Relaxed surfaces of TaS2I2 (C2/m)

Miller indices refer to the conventional cell with roughly a = 7.0 Å, b = 11.5 Å, c = 7.2 Å, beta = 111.5°. A slab's termination, or an adsorbate's site, needn't be the most stable one. Unless it was free, the lattice is the bulk crystal's, which may come from another functional.

A (001) slab (8 I, 8 S and 4 Ta atoms), relaxed in r2SCAN+rVV10:
20
Lattice="6.7268 0 0 -3.1314 5.9535 0 0 0 25.669" pbc="T T F"
S 3.479 5.76 7.256
I 3.108 0.723 7.618
I -0.808 3.087 7.618
S 2.635 4.363 8.453
Ta 5.523 0.719 9.3
Ta -1.935 5.223 9.3
S 0.953 1.578 10.156
I 4.393 2.851 10.977
I 0.478 5.215 10.977
S 0.107 0.177 11.348
S 2.26 3.742 14.321
I 4.7 1.068 14.692
I -1.243 4.657 14.692
S 1.414 2.341 15.513
Ta 3.57 3.2 16.369
Ta 1.17 4.649 16.369
S 3.327 5.509 17.216
I 3.174 0.831 18.051
I -0.742 3.196 18.051
S 2.483 4.112 18.413

A (11-2) slab (16 I, 16 S and 8 Ta atoms), relaxed in r2SCAN+rVV10:
40
Lattice="6.7268 0 0 -0.765 11.9299 0 0 0 28.4527" pbc="T T F"
I 0.296 5.201 7.223
S 3.565 5.862 7.318
I 5.595 1.757 7.961
S 2.499 3.08 8.833
Ta 4.716 4.23 8.777
S 4.386 6.675 8.999
I 1.19 8.245 9.22
Ta 2.264 5.468 9.404
S 3.293 3.548 10.647
I 4.043 10.271 10.61
S 0.525 11.218 10.833
I -0.149 4.589 10.876
Ta 1.634 9.293 11.962
I 2.788 6.576 12.07
S 6.204 8.107 12.18
S 1.397 11.669 12.607
I 5.599 1.258 12.841
Ta 5.969 10.481 12.837
S 0.342 8.55 13.959
I 3.555 9.518 14.187
I 1.734 3.185 14.266
S 4.947 4.153 14.493
Ta 6.046 2.222 15.616
I -0.311 11.445 15.612
S 3.891 1.034 15.846
S 5.812 4.596 16.272
I 2.5 6.127 16.383
Ta 3.655 3.41 16.491
S 4.763 1.485 17.62
I 5.438 8.114 17.577
I 1.246 2.432 17.843
S 1.996 9.155 17.805
Ta 3.025 7.235 19.048
I 4.098 4.458 19.233
S 0.902 6.028 19.454
S 2.79 9.623 19.62
Ta 0.573 8.473 19.675
I -0.307 10.946 20.492
S 1.724 6.841 21.135
I 4.992 7.502 21.23

A (001) slab (12 I, 12 S and 6 Ta atoms), relaxed in r2SCAN+rVV10 with the first 10 atoms held:
30
Lattice="6.7268 0 0 -3.1314 5.9535 0 0 0 32.3672" pbc="T T F"
S 2.275 3.767 14.148
I 4.704 1.07 14.558
I -1.243 4.662 14.558
S 1.421 2.353 15.299
Ta 3.565 3.195 16.184
Ta 1.168 4.642 16.184
S 3.312 5.484 17.068
I 3.16 0.813 17.809
I -0.751 3.175 17.809
S 2.458 4.07 18.219
S 3.476 5.756 7.143
I 3.104 0.718 7.507
I -0.81 3.081 7.507
S 2.631 4.357 8.338
Ta 5.518 0.711 9.188
Ta -1.939 5.215 9.188
S 0.947 1.569 10.046
I 4.388 2.841 10.862
I 0.472 5.206 10.862
S 0.1 0.166 11.237
S 1.037 1.717 21.131
I 4.261 2.631 21.505
I 0.345 4.996 21.505
S 0.19 0.315 22.322
Ta 2.346 1.172 23.18
Ta -0.055 2.622 23.18
S 2.102 3.48 24.03
I 4.761 1.166 24.86
I -1.184 4.756 24.86
S 1.257 2.081 25.225
